Relaxed structures: Pt7AlGe2

In Pt7AlGe2, every Pt atom was replaced by Ni or Pd. Each began in the structure of Pt7AlGe2, and the atoms and the lattice relaxed within its symmetry.

Pt7AlGe2 (I4/mmm), relaxed in PBEsol (VASP):
{"group": "I4/mmm", "cell": {"a": 3.958, "c": 20.001}, "sites": [["Al", "2b", 0, 0, 0.5], ["Ge", "4e", 0, 0, 0.1722], ["Pt", "2a", 0, 0, 0], ["Pt", "4d", 0, 0.5, 0.25], ["Pt", "8g", 0, 0.5, 0.0951]]}

Pt7AlGe2 (I4/mmm), relaxed in BEEF-vdW (VASP):
{"group": "I4/mmm", "cell": {"a": 4.043, "c": 20.197}, "sites": [["Al", "2b", 0, 0, 0.5], ["Ge", "4e", 0, 0, 0.172], ["Pt", "2a", 0, 0, 0], ["Pt", "4d", 0, 0.5, 0.25], ["Pt", "8g", 0, 0.5, 0.0952]]}

Ni7AlGe2 (I4/mmm), relaxed in PBEsol (VASP):
{"group": "I4/mmm", "cell": {"a": 3.667, "c": 18.114}, "sites": [["Al", "2b", 0, 0, 0.5], ["Ge", "4e", 0, 0, 0.1703], ["Ni", "2a", 0, 0, 0], ["Ni", "4d", 0, 0.5, 0.25], ["Ni", "8g", 0, 0.5, 0.0918]]}

Ni7AlGe2 (I4/mmm), relaxed in BEEF-vdW (VASP):
{"group": "I4/mmm", "cell": {"a": 3.736, "c": 18.446}, "sites": [["Al", "2b", 0, 0, 0.5], ["Ge", "4e", 0, 0, 0.17], ["Ni", "2a", 0, 0, 0], ["Ni", "4d", 0, 0.5, 0.25], ["Ni", "8g", 0, 0.5, 0.0915]]}

Pd7AlGe2 (I4/mmm), relaxed in PBEsol (VASP):
{"group": "I4/mmm", "cell": {"a": 3.978, "c": 19.375}, "sites": [["Al", "2b", 0, 0, 0.5], ["Ge", "4e", 0, 0, 0.1714], ["Pd", "2a", 0, 0, 0], ["Pd", "4d", 0, 0.5, 0.25], ["Pd", "8g", 0, 0.5, 0.0958]]}

Pd7AlGe2 (I4/mmm), relaxed in BEEF-vdW (VASP):
{"group": "I4/mmm", "cell": {"a": 4.064, "c": 19.827}, "sites": [["Al", "2b", 0, 0, 0.5], ["Ge", "4e", 0, 0, 0.1712], ["Pd", "2a", 0, 0, 0], ["Pd", "4d", 0, 0.5, 0.25], ["Pd", "8g", 0, 0.5, 0.0957]]}

Ni7AlGe2 (I4/mmm), held on the lattice of Pt7AlGe2, relaxed in r2SCAN (VASP):
{"group": "I4/mmm", "cell": {"a": 3.982, "c": 20.018}, "sites": [["Al", "2b", 0, 0, 0.5], ["Ge", "4e", 0, 0, 0.1687], ["Ni", "2a", 0, 0, 0], ["Ni", "4d", 0, 0.5, 0.25], ["Ni", "8g", 0, 0.5, 0.0866]]}

Ni7AlGe2 (I4/mmm), held on the lattice of Pt7AlGe2, relaxed in PBEsol (VASP):
{"group": "I4/mmm", "cell": {"a": 3.958, "c": 20.002}, "sites": [["Al", "2b", 0, 0, 0.5], ["Ge", "4e", 0, 0, 0.1688], ["Ni", "2a", 0, 0, 0], ["Ni", "4d", 0, 0.5, 0.25], ["Ni", "8g", 0, 0.5, 0.0872]]}

Ni7AlGe2 (I4/mmm), held on the lattice of Pt7AlGe2, relaxed in BEEF-vdW (VASP):
{"group": "I4/mmm", "cell": {"a": 4.043, "c": 20.195}, "sites": [["Al", "2b", 0, 0, 0.5], ["Ge", "4e", 0, 0, 0.1684], ["Ni", "2a", 0, 0, 0], ["Ni", "4d", 0, 0.5, 0.25], ["Ni", "8g", 0, 0.5, 0.086]]}
